Relaxed structures: Sr4AuN2I

One point defect at a time was put into Sr4AuN2I: Sr vacancy (site 2 of 2); Au-on-I antisite; Au vacancy. The perfect cell has 32 atoms. Its lattice was held, and the atoms relaxed.

A neutral Sr vacancy (site 2 of 2) in Sr4AuN2I (R-3m), 32-atom cell, spin-polarized, relaxed in r2SCAN:
{"group": "R3m", "cell": {"a": 7.917, "c": 45.4}, "sites": [["Au", "3a", 0, 0, 0.5013], ["Au", "9b", 0.2114, 0.4229, 0.8284], ["I", "3a", 0, 0, 0.002], ["I", "9b", 0.1682, 0.3363, 0.3343], ["N", "3a", 0, 0, 0.2485], ["N", "3a", 0, 0, 0.7549], ["N", "9b", 0.1677, 0.3355, 0.5804], ["N", "9b", 0.1806, 0.3611, 0.0837], ["Sr", "3a", 0, 0, 0.389], ["Sr", "3a", 0, 0, 0.6093], ["Sr", "3a", 0, 0, 0.8816], ["Sr", "9b", 0.0026, 0.5013, 0.8846], ["Sr", "9b", 0.0029, 0.5015, 0.6097], ["Sr", "9b", 0.1672, 0.3344, 0.4519], ["Sr", "9b", 0.1675, 0.335, 0.7262]]}

A neutral Sr vacancy (site 2 of 2) in Sr4AuN2I (R-3m), 32-atom cell, spin-polarized, relaxed in PBEsol:
{"group": "R3m", "cell": {"a": 7.801, "c": 45.059}, "sites": [["Au", "3a", 0, 0, 0.9983], ["Au", "9b", 0.0906, 0.5453, 0.0045], ["I", "3a", 0, 0, 0.498], ["I", "9b", 0.0047, 0.5024, 0.4996], ["N", "3a", 0, 0, 0.2513], ["N", "3a", 0, 0, 0.7453], ["N", "9b", 0.0027, 0.5014, 0.2529], ["N", "9b", 0.0299, 0.515, 0.7494], ["Sr", "3a", 0, 0, 0.1127], ["Sr", "3a", 0, 0, 0.6192], ["Sr", "3a", 0, 0, 0.8903], ["Sr", "9b", 0.0028, 0.5014, 0.1067], ["Sr", "9b", 0.1679, 0.3359, 0.715], ["Sr", "9b", 0.1679, 0.3359, 0.9489], ["Sr", "9b", 0.1684, 0.3368, 0.2233]]}

A neutral Au-on-I antisite in Sr4AuN2I (R-3m), 32-atom cell, relaxed in r2SCAN:
{"group": "R-3m", "cell": {"a": 7.917, "c": 45.4}, "sites": [["Au", "3a", 0, 0, 0], ["Au", "3b", 0, 0, 0.5], ["Au", "9d", 0, 0.5, 0.5], ["I", "9e", 0, 0.5, 0], ["N", "6c", 0, 0, 0.2486], ["N", "18h", 0, 0.5, 0.752], ["Sr", "6c", 0, 0, 0.1151], ["Sr", "6c", 0, 0, 0.39], ["Sr", "18h", 0.0009, 0.5004, 0.8851], ["Sr", "18h", 0.0032, 0.5016, 0.6107]]}

A neutral Au-on-I antisite in Sr4AuN2I (R-3m), 32-atom cell, relaxed in PBEsol:
{"group": "R-3m", "cell": {"a": 7.801, "c": 45.059}, "sites": [["Au", "3a", 0, 0, 0], ["Au", "3b", 0, 0, 0.5], ["Au", "9e", 0, 0.5, 0], ["I", "9d", 0, 0.5, 0.5], ["N", "6c", 0, 0, 0.2512], ["N", "18h", 0.0001, 0.5001, 0.7481], ["Sr", "6c", 0, 0, 0.1102], ["Sr", "6c", 0, 0, 0.3847], ["Sr", "18h", 0.0009, 0.5004, 0.3849], ["Sr", "18h", 0.0034, 0.5017, 0.111]]}

A neutral Au vacancy in Sr4AuN2I (R-3m), 32-atom cell, spin-polarized, relaxed in r2SCAN:
{"group": "R-3m", "cell": {"a": 7.917, "c": 45.4}, "sites": [["Au", "9e", 0, 0.5, 0], ["I", "3b", 0, 0, 0.5], ["I", "9d", 0, 0.5, 0.5], ["N", "6c", 0, 0, 0.2524], ["N", "18h", 0.0013, 0.5007, 0.7473], ["Sr", "6c", 0, 0, 0.1096], ["Sr", "6c", 0, 0, 0.384], ["Sr", "18h", 0.0004, 0.5002, 0.1096], ["Sr", "18h", 0.0021, 0.501, 0.3843]]}

A neutral Au vacancy in Sr4AuN2I (R-3m), 32-atom cell, spin-polarized, relaxed in PBEsol:
{"group": "R-3m", "cell": {"a": 7.801, "c": 45.059}, "sites": [["Au", "9e", 0, 0.5, 0], ["I", "3b", 0, 0, 0.5], ["I", "9d", 0, 0.5, 0.5], ["N", "6c", 0, 0, 0.2522], ["N", "18h", 0.0016, 0.5008, 0.7474], ["Sr", "6c", 0, 0, 0.1099], ["Sr", "6c", 0, 0, 0.3838], ["Sr", "18h", 0.0006, 0.5003, 0.1099], ["Sr", "18h", 0.0032, 0.5016, 0.3843]]}
